Computed properties of Y2STe2 (P-6m2)

The formula and the starting structure were drawn at random, so another structure may well be more stable.

The geometry is from PBE (VASP, 520 eV cutoff) under symmetry constraints. Single-point runs followed with G0W0@PBE (VASP). Values from the machine-learned potential MACE-MPA-0 and r2SCAN (VASP) follow a separate relaxation.

Computing times, on virtual CPUs of a shared server
Method | k-points | One run
PBE (VASP) | 6×6×3 | 47 s on 1 CPU
r2SCAN (VASP) | 6×6×3 | 2.3 min on 1 CPU
HSEsol (VASP) | 4×4×2 | 3.9 min on 2 CPUs
G0W0@PBE (VASP) | 3×3×1 | 8.4 min on 8 CPUs
MACE-MPA-0 | n/a | under 1 s on 1 CPU
One run is the wall time to compute the 5-atom cell from scratch, at fixed geometry with those k-points, plus any analysis of its bands, orbitals and charges, which differs between methods.

The G0W0@PBE gap is rough, as its k-mesh is coarse. Spin-orbit coupling is left out of the properties listed below, though the crystal holds Te. The formation energy's elemental references include the S8 molecule.

Property | Method and value
Band gap (eV) | PBE gives 0.77, G0W0@PBE gives 1.73, r2SCAN gives 1.05
Formation energy (eV/atom) | PBE gives −1.492, MACE-MPA-0 gives −1.499, r2SCAN gives −1.760
Volume per atom (Å³) | PBE gives 34.18, MACE-MPA-0 gives 34.84, r2SCAN gives 34.01
Mean static permittivity | PBE gives 16.4
Bulk modulus (GPa) | PBE gives 47, MACE-MPA-0 gives 45
Harmonic-mean electron mass (m_e) | PBE gives 0.839, r2SCAN gives 0.811
Harmonic-mean hole mass (m_e) | PBE gives 0.24, r2SCAN gives 0.27
Mean electronic permittivity | PBE gives 7.28
Shear modulus (GPa) | PBE gives 16, MACE-MPA-0 gives 16

In PBE the gap is indirect; the valence edge is mainly Te p and S p; the conduction edge is mainly Y d.

At 0 K, PBE finds no imaginary vibration at the zone centre.

The crystal is hexagonal (P-6m2). Its primitive cell in extended XYZ format, in Å:
5
Lattice="4.479 0 0 -2.2395 3.8789 0 0 0 9.8372" pbc="T T T"
S 0 0 4.919
Y 0 2.586 0
Y 2.239 1.293 4.919
Te 2.239 1.293 1.804
Te 2.239 1.293 8.033